Relaxed crystal structures

Ba2Ni2O5 (Amm2), relaxed in r2SCAN+U:
{"group": "Amm2", "cell": {"a": 4.819, "b": 5.718, "c": 9.617}, "sites": [["Ba", "2a", 0, 0, 0.335], ["Ba", "2b", 0.5, 0, 0.6598], ["Ni", "4c", 0.2445, 0, 0.9815], ["O", "4d", 0, 0.2147, 0.0634], ["O", "4e", 0.5, 0.2251, 0.9211], ["O", "2a", 0, 0, 0.8168]]}

Ni2MoO4 (Cmmm), relaxed in r2SCAN+U:
{"group": "Cmmm", "cell": {"a": 5.808, "b": 8.823, "c": 3.017}, "sites": [["Mo", "2a", 0, 0, 0], ["Ni", "4f", 0.25, 0.25, 0.5], ["O", "4i", 0, 0.2362, 0], ["O", "4h", 0.2283, 0, 0.5]]}

BaNiO2 (I212121), relaxed in r2SCAN+U:
{"group": "I2_12_12_1", "cell": {"a": 6.139, "b": 7.755, "c": 5.586}, "sites": [["Ba", "4a", 0.4853, 0, 0.25], ["Ni", "4c", 0, 0.25, 0.1956], ["O", "4a", 0.0504, 0, 0.25], ["O", "4b", 0.25, 0.2819, 0]]}
